Relaxed point defects in CdInPS (R3m)

Each is one defect in a periodic cell, named by the atoms that it adds and removes. Nearby atoms may have rearranged, and its site needn't be the most stable one. Unless it was free, the lattice is the bulk crystal's, which may come from another functional.

B in place of one Cd atom (BCd11In12P12S12, charge +1), relaxed in r2SCAN+rVV10:
48
Lattice="-8.2957 2.3947 -6.7905 -2.0739 -8.3816 -6.7905 -10.3696 1.1974 6.7905" pbc="T T T"
P -10.343 -5.971 -11.542
In -10.375 -3.626 -10.382
S -10.361 -3.581 -7.815
S -14.602 -3.625 -7.698
S -6.229 -3.598 -7.655
S -3.708 -7.43 -7.53
S -8.287 0.501 -7.531
Cd -12.445 -4.78 -6.824
Cd -10.36 -1.151 -6.838
Cd -16.659 -4.842 -6.684
Cd -8.354 -4.82 -6.749
P -12.437 -4.78 -4.264
P -4.183 -4.805 -4.26
P -14.523 -1.199 -4.255
P -10.354 -1.214 -4.31
P -6.251 -1.221 -4.261
P -12.45 2.416 -4.31
P -8.372 -4.834 -4.184
P -16.536 -4.806 -4.14
P -18.649 -1.143 -4.144
In -10.326 1.222 -3.674
In -6.255 1.207 -3.592
In -12.437 -2.376 -3.479
In -4.149 -2.397 -3.507
In -14.498 1.196 -3.476
In -14.427 -6.034 -3.384
In -10.451 -6.034 -3.355
In -6.258 -5.991 -3.441
In -16.582 -2.39 -3.398
In -8.317 -2.425 -3.442
S -10.288 1.247 -1.1
S -4.16 -2.401 -0.973
S -6.21 1.202 -1.025
S -12.438 -2.39 -0.939
S -8.37 -2.45 -0.909
S -14.508 1.2 -0.937
S -10.768 -6.219 -0.692
Cd -12.356 0.048 -0.065
B -12.422 -7.172 -0.049
Cd -14.473 -3.643 0.006
Cd -6.253 -3.607 -0.003
Cd -8.292 -0.004 -0.034
Cd -4.109 -0.015 -0.047
Cd -16.611 0.062 0.005
Cd -10.451 -3.632 0.102
P -12.437 0.003 2.496
P -8.284 0.002 2.525
In -10.364 -1.099 3.405

B in place of one Cd atom (BCd11In12P12S12, charge -1), loosely relaxed in r2SCAN+rVV10:
48
Lattice="-8.2957 2.3947 -6.7905 -2.0739 -8.3816 -6.7905 -10.3696 1.1974 6.7905" pbc="T T T"
P -10.245 -6.092 -11.379
In -10.423 -3.644 -10.46
S -10.428 -3.592 -7.866
S -14.539 -3.594 -7.779
S -6.388 -3.508 -7.702
S -8.117 0.351 -7.45
S -3.403 -7.693 -7.255
Cd -16.615 -4.826 -6.849
Cd -12.457 -4.786 -6.758
Cd -14.5 -1.198 -6.792
Cd -10.301 -1.169 -6.833
Cd -8.41 -4.802 -6.748
B -8.078 2.204 -6.641
P -4.2 -4.81 -4.48
P -16.646 -4.705 -4.354
P -12.44 2.41 -4.367
P -14.554 -1.202 -4.251
P -10.352 -1.228 -4.302
P -12.582 -4.782 -4.208
P -8.432 -4.836 -4.175
P -6.192 -1.261 -4.187
P -18.742 -1.026 -4.144
In -10.333 1.212 -3.649
In -6.242 -5.971 -3.53
In -4.048 -2.451 -3.542
In -12.445 -2.383 -3.45
In -16.699 -2.344 -3.45
In -14.49 1.205 -3.497
In -6.162 1.175 -3.486
In -8.299 -2.428 -3.425
In -10.569 -6.012 -3.326
In -14.722 -5.635 -2.922
S -10.299 1.237 -1.072
S -4.107 -2.427 -0.979
S -14.433 1.171 -0.955
S -6.192 1.178 -0.954
S -8.37 -2.46 -0.881
S -12.488 -2.372 -0.909
S -10.696 -6.279 -0.658
Cd -14.635 -3.891 -0.359
Cd -3.897 0.066 -0.148
Cd -8.297 0 -0.002
Cd -10.502 -3.627 0.11
Cd -16.5 0.029 0.081
Cd -12.331 0.04 0.094
P -8.315 0.003 2.562
P -12.519 0.297 2.639
In -10.485 -0.967 3.452

B in place of one Cd atom (BCd11In12P12S12, charge +1), loosely relaxed in HSE06:
48
Lattice="-8.2957 2.3947 -6.7905 -2.0739 -8.3816 -6.7905 -10.3696 1.1974 6.7905" pbc="T T T"
P -10.349 -5.976 -11.542
In -10.374 -3.624 -10.391
S -10.357 -3.577 -7.827
S -14.602 -3.627 -7.697
S -6.223 -3.593 -7.655
S -3.705 -7.433 -7.533
S -8.287 0.506 -7.533
Cd -12.442 -4.78 -6.827
Cd -8.353 -4.821 -6.754
Cd -10.366 -1.151 -6.833
Cd -16.66 -4.848 -6.685
P -12.437 -4.778 -4.263
P -4.185 -4.806 -4.253
P -10.352 -1.214 -4.3
P -6.255 -1.22 -4.252
P -12.45 2.419 -4.301
P -8.375 -4.835 -4.181
P -14.527 -1.203 -4.249
P -16.53 -4.805 -4.136
P -18.648 -1.138 -4.138
In -10.329 1.222 -3.67
In -6.251 1.208 -3.6
In -12.438 -2.376 -3.48
In -4.153 -2.398 -3.509
In -14.497 1.193 -3.479
In -14.422 -6.037 -3.387
In -10.456 -6.036 -3.361
In -6.26 -5.99 -3.437
In -16.583 -2.391 -3.394
In -8.317 -2.426 -3.438
S -10.294 1.242 -1.098
S -4.16 -2.402 -0.981
S -6.205 1.202 -1.037
S -12.436 -2.389 -0.947
S -8.369 -2.448 -0.908
S -14.505 1.2 -0.947
S -10.775 -6.222 -0.7
B -12.424 -7.173 -0.053
Cd -12.362 0.044 -0.061
Cd -14.467 -3.639 0.01
Cd -6.253 -3.607 -0.002
Cd -8.29 0 -0.036
Cd -4.112 -0.021 -0.044
Cd -16.603 0.066 0.011
Cd -10.454 -3.628 0.102
P -12.439 0.001 2.507
P -8.28 0 2.529
In -10.362 -1.091 3.402

B in place of one Cd atom (BCd11In12P12S12, atomic moments summing to 0.6 μB), loosely relaxed in HSE06:
48
Lattice="-8.2957 2.3947 -6.7905 -2.0739 -8.3816 -6.7905 -10.3696 1.1974 6.7905" pbc="T T T"
P -10.358 -5.972 -11.539
In -10.383 -3.631 -10.383
S -10.366 -3.582 -7.824
S -14.599 -3.617 -7.713
S -6.231 -3.59 -7.675
S -3.708 -7.433 -7.527
S -8.299 0.518 -7.525
Cd -12.449 -4.778 -6.828
Cd -8.352 -4.814 -6.765
Cd -10.364 -1.159 -6.843
Cd -16.669 -4.825 -6.706
P -12.436 -4.782 -4.259
P -4.184 -4.797 -4.265
P -14.525 -1.196 -4.254
P -10.363 -1.204 -4.306
P -6.253 -1.214 -4.264
P -12.452 2.413 -4.306
P -16.544 -4.801 -4.153
P -8.37 -4.827 -4.193
P -18.659 -1.139 -4.153
In -10.326 1.229 -3.645
In -6.266 1.215 -3.59
In -12.441 -2.38 -3.477
In -8.322 -2.418 -3.451
In -4.154 -2.392 -3.498
In -14.508 1.201 -3.476
In -14.437 -6.024 -3.376
In -6.259 -5.989 -3.45
In -16.59 -2.385 -3.409
In -10.443 -6.023 -3.33
S -10.306 1.24 -1.08
S -4.164 -2.397 -0.971
S -6.214 1.207 -1.031
S -12.446 -2.388 -0.943
S -8.366 -2.44 -0.924
S -14.517 1.203 -0.943
S -10.791 -6.223 -0.691
Cd -12.37 0.048 -0.059
Cd -4.109 -0.003 -0.054
Cd -14.482 -3.636 -0.004
Cd -6.258 -3.603 -0.01
Cd -8.292 0.003 -0.036
Cd -16.614 0.061 -0.003
Cd -10.445 -3.63 0.084
P -12.443 0.008 2.51
P -8.291 0.013 2.533
In -10.369 -1.097 3.417
B -10.368 1.204 6.733

B in place of one Cd atom (BCd11In12P12S12, charge -1), loosely relaxed in HSE06:
48
Lattice="-8.2957 2.3947 -6.7905 -2.0739 -8.3816 -6.7905 -10.3696 1.1974 6.7905" pbc="T T T"
P -10.23 -6.087 -11.389
In -10.431 -3.651 -10.456
S -10.419 -3.581 -7.86
S -14.552 -3.596 -7.773
S -6.397 -3.496 -7.713
S -8.128 0.359 -7.457
S -3.4 -7.687 -7.257
Cd -16.625 -4.827 -6.84
Cd -12.46 -4.788 -6.767
Cd -8.408 -4.802 -6.751
Cd -14.505 -1.199 -6.793
Cd -10.317 -1.164 -6.82
B -8.085 2.206 -6.652
P -4.188 -4.803 -4.48
P -16.643 -4.704 -4.343
P -10.357 -1.214 -4.275
P -12.449 2.411 -4.346
P -8.418 -4.854 -4.166
P -12.581 -4.799 -4.211
P -14.551 -1.214 -4.244
P -6.194 -1.248 -4.19
P -18.749 -1.052 -4.15
In -10.324 1.232 -3.644
In -6.222 -5.969 -3.523
In -12.447 -2.398 -3.455
In -4.055 -2.444 -3.541
In -14.5 1.192 -3.498
In -6.16 1.184 -3.48
In -16.698 -2.351 -3.447
In -8.297 -2.432 -3.441
In -10.562 -6.012 -3.336
In -14.711 -5.634 -2.929
S -10.31 1.226 -1.063
S -4.113 -2.415 -0.983
S -14.44 1.171 -0.964
S -8.372 -2.465 -0.903
S -12.478 -2.358 -0.922
S -6.188 1.178 -0.945
S -10.701 -6.278 -0.665
Cd -14.633 -3.866 -0.367
Cd -3.895 0.067 -0.139
Cd -8.298 -0.009 -0.007
Cd -10.509 -3.631 0.097
Cd -16.507 0.033 0.071
Cd -12.347 0.041 0.108
P -8.312 0.013 2.563
P -12.489 0.287 2.669
In -10.464 -0.994 3.441

Si in place of one Cd atom (Cd11In12P12S12Si, charge +2), loosely relaxed in r2SCAN+rVV10:
48
Lattice="-8.2957 2.3947 -6.7905 -2.0739 -8.3816 -6.7905 -10.3696 1.1974 6.7905" pbc="T T T"
P -10.35 -5.974 -11.338
In -10.385 -3.562 -10.328
S -10.358 -3.598 -7.793
S -14.577 -3.608 -7.709
S -6.237 -3.601 -7.682
S -3.851 -7.348 -7.583
S -8.289 0.336 -7.586
Cd -12.453 -4.778 -6.829
Cd -8.336 -4.814 -6.752
Cd -10.433 -1.219 -6.804
Cd -16.568 -4.86 -6.689
P -12.442 -4.767 -4.277
P -4.188 -4.798 -4.256
P -14.514 -1.194 -4.262
P -10.354 -1.216 -4.292
P -6.25 -1.229 -4.254
P -12.452 2.418 -4.291
P -16.552 -4.788 -4.162
P -8.344 -4.819 -4.205
P -18.645 -1.167 -4.165
In -10.384 1.188 -3.589
In -14.45 -6.022 -3.483
In -10.429 -6.018 -3.473
In -12.44 -2.373 -3.476
In -4.154 -2.399 -3.49
In -14.497 1.192 -3.475
In -6.202 1.169 -3.539
In -6.256 -5.991 -3.442
In -16.562 -2.378 -3.417
In -8.318 -2.424 -3.442
S -4.16 -2.401 -0.965
S -10.306 1.235 -1.05
S -6.223 1.21 -1.004
S -12.437 -2.389 -0.944
S -8.342 -2.437 -0.92
S -14.509 1.2 -0.942
S -10.635 -6.142 -0.76
Cd -12.377 0.038 -0.06
Si -12.431 -7.18 -0.044
Cd -6.248 -3.604 -0.001
Cd -14.492 -3.547 0.025
Cd -16.538 -0.002 0.026
Cd -8.293 -0.011 -0.037
Cd -4.203 -0.046 -0.011
Cd -10.42 -3.545 0.097
P -12.453 -0.006 2.494
P -8.275 -0.007 2.515
In -10.365 -1.125 3.303

Si in place of one Cd atom (Cd11In12P12S12Si), loosely relaxed in r2SCAN+rVV10:
48
Lattice="-8.2957 2.3947 -6.7905 -2.0739 -8.3816 -6.7905 -10.3696 1.1974 6.7905" pbc="T T T"
P -10.402 -6.005 -11.385
In -10.379 -3.643 -10.36
S -10.377 -3.692 -7.806
S -14.407 -3.591 -7.709
S -6.204 -3.582 -7.718
S -4.194 -7.303 -7.583
S -8.426 0.009 -7.585
Cd -8.287 -4.785 -6.787
Cd -4.158 -4.815 -6.775
Cd -10.476 -1.343 -6.78
Cd -14.539 -1.208 -6.773
Cd -6.251 -1.191 -6.774
Cd -12.405 -4.857 -6.722
Cd -16.448 -4.779 -6.727
P -8.289 -4.786 -4.253
P -4.16 -4.791 -4.255
P -10.387 -1.234 -4.253
P -6.227 -1.208 -4.253
P -12.482 2.399 -4.252
P -16.564 -4.802 -4.196
P -12.432 -4.825 -4.173
P -18.662 -1.17 -4.195
P -14.517 -1.198 -4.235
In -10.37 1.197 -3.568
In -6.269 1.214 -3.571
In -16.589 -2.395 -3.453
In -4.15 -2.398 -3.452
In -14.512 -6.018 -3.362
In -6.222 -5.988 -3.445
In -12.456 -2.411 -3.42
In -8.298 -2.395 -3.445
In -14.536 1.193 -3.421
In -10.324 -5.961 -3.334
S -10.383 1.19 -0.999
S -6.309 1.239 -1.016
S -12.442 -2.41 -0.89
S -4.168 -2.405 -0.926
S -8.241 -2.298 -0.919
S -14.533 1.21 -0.891
S -10.096 -5.826 -0.837
Cd -12.443 0.004 0.006
Cd -4.321 -0.017 0.012
Cd -10.291 -3.47 0.064
Cd -8.334 0.069 0.069
P -12.444 0 2.553
P -8.32 0.027 2.618
In -10.394 -1.18 3.427
Si -10.339 1.21 6.508

Si in place of one Cd atom (Cd24In25P25S25Si, charge +1, atomic moments summing to 0.6 μB), loosely relaxed in r2SCAN+rVV10:
100
Lattice="10.3696 5.9869 -6.7905 10.3696 -5.9869 6.7905 0 -11.9737 -6.7905" pbc="T T T"
P 10.369 -5.987 -11.315
In 8.278 -7.196 -10.33
In 12.459 -7.196 -10.325
In 10.368 -3.574 -10.329
S 8.323 -7.168 -7.806
S 12.405 -7.164 -7.803
S 10.367 -3.635 -7.807
S 6.182 -10.775 -7.73
S 10.365 -10.787 -7.741
S 14.551 -10.771 -7.731
S 4.129 -7.217 -7.728
S 16.608 -7.223 -7.726
S 6.21 -3.588 -7.739
S 14.525 -3.585 -7.729
S 8.317 0.03 -7.732
S 12.416 0.038 -7.728
S 1.807 -10.933 -7.593
S 18.933 -10.935 -7.597
S 10.368 3.912 -7.6
Cd 6.25 -8.365 -6.815
Cd 10.362 -8.387 -6.81
Cd 14.478 -8.361 -6.816
Cd 8.288 -4.793 -6.811
Cd 12.443 -4.789 -6.806
Cd 10.368 -1.242 -6.818
P 8.29 -11.965 -4.268
P 12.449 -11.961 -4.269
P 16.581 -11.96 -4.259
P 6.238 -8.373 -4.281
P 10.367 -8.376 -4.279
P 14.499 -8.371 -4.282
P 18.646 -8.379 -4.256
P 4.153 -4.798 -4.268
P 8.3 -4.796 -4.28
P 12.437 -4.794 -4.276
P 16.585 -4.802 -4.271
P 6.235 -1.199 -4.27
P 10.37 -1.22 -4.285
P 14.503 -1.198 -4.27
P 8.301 2.378 -4.262
P 12.436 2.377 -4.258
P 4.158 -11.958 -4.247
P 2.094 -8.379 -4.248
In 6.236 -13.171 -3.459
In 14.504 -13.167 -3.462
In 10.371 -13.135 -3.472
In 4.18 -9.561 -3.455
In 8.303 -9.571 -3.47
In 12.433 -9.568 -3.47
In 16.559 -9.563 -3.468
In 2.082 -5.974 -3.46
In 6.232 -5.985 -3.471
In 10.368 -5.988 -3.47
In 14.504 -5.985 -3.469
In 18.657 -5.976 -3.465
In 4.179 -2.411 -3.474
In 8.3 -2.41 -3.471
In 12.439 -2.408 -3.469
In 16.56 -2.413 -3.482
In 6.218 1.183 -3.462
In 10.367 1.161 -3.47
In 14.522 1.184 -3.464
S 10.373 -13.154 -0.936
S 8.295 -9.581 -0.938
S 12.441 -9.576 -0.938
S 6.218 -5.984 -0.94
S 10.369 -5.985 -0.934
S 14.52 -5.984 -0.939
S 4.163 -2.398 -0.94
S 8.295 -2.396 -0.94
S 12.444 -2.392 -0.939
S 16.575 -2.403 -0.947
Cd 8.327 -14.34 0.021
Cd 12.417 -14.342 0.03
Cd 6.227 -10.792 -0.012
Cd 14.508 -10.788 -0.011
Cd 10.37 -10.744 0.03
Cd 4.135 -7.169 -0.012
Cd 8.293 -7.184 -0.013
Cd 12.445 -7.181 -0.006
Cd 16.598 -7.177 -0.012
Cd 2.115 -3.576 0.021
Cd 6.249 -3.606 0.028
Cd 10.371 -3.59 -0.006
Cd 14.488 -3.607 0.029
Cd 18.617 -3.586 0.016
Cd 4.158 -0.036 0.031
Cd 8.28 0 -0.011
Cd 12.45 0.005 -0.012
Cd 16.569 -0.041 0.017
P 8.274 -7.194 2.537
P 12.466 -7.191 2.544
P 10.372 -3.568 2.545
P 10.37 -10.749 2.581
P 6.242 -3.604 2.578
P 14.499 -3.603 2.578
In 10.37 -8.334 3.304
In 8.333 -4.81 3.306
In 12.411 -4.807 3.317
Si 10.365 -5.985 6.75

Si in place of one Cd atom (Cd11In12P12S12Si, charge +2), loosely relaxed in HSE06:
48
Lattice="-8.2957 2.3947 -6.7905 -2.0739 -8.3816 -6.7905 -10.3696 1.1974 6.7905" pbc="T T T"
P -10.353 -5.98 -11.313
In -10.384 -3.557 -10.333
S -10.359 -3.592 -7.802
S -14.575 -3.61 -7.708
S -6.229 -3.597 -7.682
S -3.836 -7.356 -7.593
S -8.288 0.358 -7.591
Cd -12.45 -4.782 -6.83
Cd -8.336 -4.812 -6.759
Cd -10.437 -1.216 -6.801
Cd -16.57 -4.861 -6.696
P -12.44 -4.766 -4.273
P -14.515 -1.196 -4.256
P -10.355 -1.221 -4.285
P -12.457 2.419 -4.284
P -16.55 -4.785 -4.163
P -8.342 -4.816 -4.206
P -4.19 -4.799 -4.249
P -18.641 -1.165 -4.165
P -6.252 -1.229 -4.25
In -10.392 1.183 -3.59
In -14.449 -6.021 -3.492
In -10.426 -6.019 -3.485
In -12.442 -2.374 -3.474
In -4.159 -2.401 -3.489
In -14.499 1.188 -3.473
In -6.197 1.166 -3.541
In -6.257 -5.991 -3.438
In -16.562 -2.378 -3.414
In -8.317 -2.423 -3.438
S -10.311 1.233 -1.056
S -4.16 -2.401 -0.972
S -6.218 1.208 -1.009
S -12.436 -2.387 -0.948
S -8.343 -2.436 -0.918
S -14.506 1.199 -0.947
S -10.651 -6.151 -0.775
Cd -12.379 0.036 -0.058
Si -12.432 -7.176 -0.023
Cd -6.247 -3.605 0
Cd -14.486 -3.546 0.028
Cd -16.535 0.003 0.028
Cd -8.295 -0.009 -0.039
Cd -4.202 -0.05 -0.009
Cd -10.423 -3.545 0.093
P -12.455 -0.008 2.503
P -8.273 -0.009 2.518
In -10.364 -1.123 3.297

Si in place of one Cd atom (Cd11In12P12S12Si, charge +1, atomic moments summing to 0.6 μB), loosely relaxed in HSE06:
48
Lattice="-8.2957 2.3947 -6.7905 -2.0739 -8.3816 -6.7905 -10.3696 1.1974 6.7905" pbc="T T T"
P -10.368 -5.986 -11.276
In -10.38 -3.579 -10.296
S -10.358 -3.598 -7.768
S -14.553 -3.601 -7.708
S -6.224 -3.593 -7.691
S -3.869 -7.356 -7.589
S -8.306 0.325 -7.587
Cd -12.446 -4.785 -6.806
Cd -8.319 -4.804 -6.755
Cd -14.535 -1.207 -6.781
Cd -10.42 -1.218 -6.79
Cd -16.579 -4.827 -6.716
P -10.362 -1.209 -4.266
P -12.45 2.405 -4.266
P -16.562 -4.791 -4.176
P -12.435 -4.781 -4.25
P -8.323 -4.806 -4.206
P -4.174 -4.801 -4.245
P -18.652 -1.173 -4.176
P -14.512 -1.196 -4.242
P -6.244 -1.215 -4.242
In -14.466 -6.017 -3.464
In -12.44 -2.386 -3.457
In -4.159 -2.403 -3.469
In -14.509 1.195 -3.456
In -10.384 1.189 -3.524
In -6.215 1.182 -3.505
In -10.399 -6.003 -3.436
In -6.244 -5.995 -3.436
In -16.571 -2.384 -3.421
In -8.313 -2.412 -3.434
S -10.338 1.217 -0.992
S -6.221 1.21 -0.977
S -12.44 -2.399 -0.931
S -8.322 -2.419 -0.917
S -4.156 -2.4 -0.949
S -14.521 1.203 -0.929
S -10.613 -6.125 -0.783
Si -12.431 -7.177 -0.018
Cd -14.496 -3.566 0.026
Cd -16.559 0.004 0.028
Cd -12.408 0.022 -0.03
Cd -8.295 -0.001 -0.015
Cd -4.19 -0.033 0.001
Cd -10.396 -3.562 0.074
P -12.455 -0.008 2.526
P -8.285 0.004 2.542
In -10.368 -1.14 3.328

Si in place of one Cd atom (Cd11In12P12S12Si), loosely relaxed in HSE06:
48
Lattice="-8.2957 2.3947 -6.7905 -2.0739 -8.3816 -6.7905 -10.3696 1.1974 6.7905" pbc="T T T"
P -10.406 -6.012 -11.362
In -10.377 -3.64 -10.362
S -10.377 -3.682 -7.81
S -14.409 -3.593 -7.71
S -6.203 -3.583 -7.717
S -4.196 -7.301 -7.591
S -8.423 0.011 -7.59
Cd -8.289 -4.785 -6.79
Cd -4.154 -4.816 -6.776
Cd -10.476 -1.334 -6.781
Cd -14.541 -1.21 -6.772
Cd -6.249 -1.189 -6.778
Cd -12.404 -4.856 -6.725
Cd -16.454 -4.778 -6.732
P -8.287 -4.785 -4.252
P -6.232 -1.207 -4.251
P -16.559 -4.799 -4.193
P -12.429 -4.828 -4.171
P -4.16 -4.792 -4.25
P -18.66 -1.165 -4.192
P -14.516 -1.197 -4.229
P -10.39 -1.239 -4.247
P -12.491 2.397 -4.247
In -10.38 1.191 -3.571
In -6.262 1.213 -3.57
In -4.154 -2.397 -3.455
In -14.509 -6.019 -3.363
In -6.223 -5.989 -3.442
In -16.589 -2.393 -3.449
In -12.458 -2.416 -3.42
In -8.298 -2.396 -3.442
In -14.545 1.194 -3.421
In -10.321 -5.959 -3.331
S -10.382 1.191 -1.005
S -6.301 1.236 -1.019
S -10.085 -5.82 -0.851
S -12.439 -2.407 -0.897
S -4.171 -2.408 -0.934
S -8.242 -2.299 -0.919
S -14.528 1.209 -0.897
Cd -12.442 0.003 0.008
Cd -4.315 -0.022 0.01
Cd -10.293 -3.476 0.06
Cd -8.333 0.07 0.064
P -12.443 -0.003 2.562
P -8.322 0.033 2.618
In -10.389 -1.176 3.429
Si -10.352 1.206 6.523

Mo in place of one In atom (Cd12In11MoP12S12, charge +3), loosely relaxed in r2SCAN+rVV10:
48
Lattice="-8.2957 2.3947 -6.7905 -2.0739 -8.3816 -6.7905 -10.3696 1.1974 6.7905" pbc="T T T"
P -10.313 -5.957 -11.045
In -10.401 -3.564 -10.248
S -4.11 -7.169 -7.759
S -8.262 0.02 -7.761
S -14.488 -3.596 -7.676
S -10.353 -3.564 -7.707
S -6.278 -3.627 -7.691
Cd -12.387 -4.806 -6.858
Cd -16.521 -4.853 -6.792
Cd -8.339 -4.817 -6.79
Cd -4.187 -4.796 -6.794
Cd -10.349 -1.162 -6.82
Cd -6.247 -1.231 -6.795
Cd -8.358 2.356 -6.765
P -16.574 -4.81 -4.272
P -4.19 -4.786 -4.265
P -18.667 -1.182 -4.277
P -14.581 -1.242 -4.271
P -10.363 -1.18 -4.29
P -6.233 -1.244 -4.265
P -12.421 2.388 -4.29
P -12.224 -4.929 -4.213
P -8.436 -4.872 -4.132
In -14.531 -6.055 -3.466
In -12.438 -2.326 -3.459
In -6.212 1.148 -3.457
In -14.445 1.153 -3.459
In -10.331 1.217 -3.478
In -6.188 -6.053 -3.407
Mo -10.339 -5.976 -3.379
In -16.646 -2.432 -3.428
In -4.153 -2.405 -3.445
In -8.333 -2.336 -3.41
S -10.359 -5.989 -1.103
S -12.475 -2.43 -0.961
S -14.56 1.181 -0.962
S -8.284 -2.373 -0.888
S -4.13 -2.385 -0.937
S -10.371 1.195 -0.936
S -6.191 1.193 -0.917
Cd -12.468 -0.019 -0.079
Cd -8.283 0.049 -0.067
Cd -6.189 -3.573 -0.006
Cd -10.388 -3.517 -0.007
Cd -4.107 0 -0.03
P -12.461 -0.015 2.45
P -8.301 0.25 2.578
In -10.432 -1.186 3.323

Mo in place of one In atom (Cd12In11MoP12S12, charge +1, atomic moments summing to 1.7 μB), relaxed in r2SCAN+rVV10:
48
Lattice="-8.2957 2.3947 -6.7905 -2.0739 -8.3816 -6.7905 -10.3696 1.1974 6.7905" pbc="T T T"
P -10.333 -5.969 -11.049
In -10.385 -3.569 -10.26
S -4.128 -7.181 -7.751
S -8.281 0.011 -7.754
S -14.483 -3.606 -7.695
S -10.355 -3.579 -7.726
S -6.262 -3.619 -7.711
Cd -16.541 -4.831 -6.792
Cd -12.393 -4.811 -6.795
Cd -8.326 -4.811 -6.764
Cd -4.171 -4.795 -6.796
Cd -10.359 -1.183 -6.806
Cd -6.237 -1.218 -6.798
Cd -8.331 2.371 -6.779
P -16.564 -4.81 -4.268
P -4.184 -4.793 -4.264
P -18.663 -1.173 -4.269
P -14.548 -1.219 -4.264
P -10.374 -1.188 -4.275
P -6.237 -1.237 -4.265
P -12.432 2.382 -4.274
P -12.283 -4.883 -4.22
P -8.41 -4.86 -4.179
In -14.478 -6.02 -3.485
In -16.62 -2.418 -3.459
In -12.439 -2.394 -3.483
In -4.152 -2.404 -3.462
In -14.51 1.196 -3.484
In -10.347 1.207 -3.482
In -6.207 1.162 -3.472
In -6.232 -6.022 -3.442
In -8.33 -2.392 -3.444
Mo -10.342 -5.976 -3.345
S -10.354 -5.985 -1.021
S -12.462 -2.415 -0.957
S -14.54 1.183 -0.957
S -10.369 1.195 -0.951
S -8.288 -2.367 -0.906
S -4.142 -2.392 -0.941
S -6.203 1.198 -0.939
Cd -6.215 -3.591 -0.003
Cd -10.377 -3.542 -0.003
Cd -12.456 -0.012 -0.049
Cd -8.288 0.044 -0.007
Cd -4.13 0.001 -0.015
P -12.461 -0.013 2.483
P -8.294 0.179 2.569
In -10.376 -1.156 3.303

Mo in place of one In atom (Cd12In11MoP12S12, charge -1), relaxed in r2SCAN+rVV10:
48
Lattice="-8.2957 2.3947 -6.7905 -2.0739 -8.3816 -6.7905 -10.3696 1.1974 6.7905" pbc="T T T"
P -10.36 -5.967 -11.039
In -10.387 -3.563 -10.257
S -4.147 -7.171 -7.747
S -14.493 -3.597 -7.723
S -10.361 -3.577 -7.729
S -6.251 -3.594 -7.725
S -8.294 0.016 -7.748
Cd -16.573 -4.792 -6.8
Cd -10.365 -1.183 -6.788
Cd -12.425 -4.776 -6.724
Cd -8.311 -4.786 -6.702
P -16.585 -4.787 -4.268
P -4.17 -4.759 -4.261
P -18.677 -1.167 -4.27
P -14.54 -1.194 -4.272
P -10.359 -1.164 -4.259
P -6.222 -1.21 -4.259
P -12.42 2.41 -4.259
P -8.516 -4.901 -4.165
P -12.258 -4.847 -4.183
In -14.45 -5.947 -3.515
In -6.291 -5.943 -3.501
In -8.307 -2.455 -3.497
In -16.614 -2.389 -3.482
In -12.431 -2.399 -3.52
In -4.121 -2.364 -3.476
In -14.528 1.237 -3.522
In -10.363 1.215 -3.455
In -6.217 1.189 -3.468
Mo -10.381 -5.976 -3.293
S -10.376 -5.976 -0.959
S -12.454 -2.377 -0.961
S -14.52 1.201 -0.963
S -8.298 -2.35 -0.93
S -4.151 -2.386 -0.942
S -10.357 1.218 -0.926
S -6.215 1.217 -0.939
Cd -14.522 -3.58 -0.007
Cd -10.373 -3.555 -0.01
Cd -6.247 -3.595 -0.012
Cd -16.595 0.012 -0.004
Cd -12.448 0.012 -0.02
Cd -4.144 0.011 0.002
Cd -0.026 -0.001 0.012
Cd -8.285 0.029 0.068
P -12.435 0.022 2.51
P -8.268 0.216 2.609
In -10.316 -1.134 3.275

Mo in place of one In atom (Cd12In11MoP12S12, charge -3), relaxed in r2SCAN+rVV10:
48
Lattice="-8.2957 2.3947 -6.7905 -2.0739 -8.3816 -6.7905 -10.3696 1.1974 6.7905" pbc="T T T"
P -10.357 -5.965 -11.041
In -10.395 -3.559 -10.253
S -4.146 -7.177 -7.722
S -14.517 -3.613 -7.736
S -10.367 -3.575 -7.724
S -6.238 -3.589 -7.714
S -8.293 0.022 -7.725
Cd -16.619 -4.773 -6.788
Cd -10.367 -1.176 -6.781
Cd -12.443 -4.755 -6.725
Cd -8.299 -4.78 -6.703
P -16.593 -4.787 -4.252
P -4.174 -4.752 -4.254
P -18.676 -1.177 -4.251
P -14.546 -1.198 -4.289
P -6.213 -1.219 -4.251
P -8.562 -4.919 -4.181
P -12.258 -4.824 -4.194
P -10.359 -1.163 -4.249
P -12.425 2.411 -4.25
In -14.444 -5.907 -3.497
In -6.321 -5.93 -3.516
In -8.309 -2.477 -3.509
In -16.605 -2.388 -3.469
In -12.451 -2.397 -3.514
In -4.091 -2.352 -3.48
In -14.54 1.218 -3.52
In -6.219 1.181 -3.466
Mo -10.43 -6.002 -3.375
In -10.362 1.221 -3.447
S -10.358 -5.967 -1.057
S -14.508 1.212 -0.951
S -12.44 -2.372 -0.946
S -8.324 -2.364 -0.941
S -4.163 -2.394 -0.94
S -10.344 1.227 -0.911
S -6.213 1.213 -0.937
Cd -12.411 -7.151 -0.004
Cd -14.501 -3.581 -0.005
Cd -10.381 -3.607 0.003
Cd -6.268 -3.608 -0.026
Cd -16.582 0.028 -0.002
Cd -12.439 0.018 0.001
Cd -4.142 0.003 0.011
Cd -8.273 0.004 0.061
P -12.396 0.043 2.537
P -8.25 0.207 2.59
In -10.276 -1.151 3.289
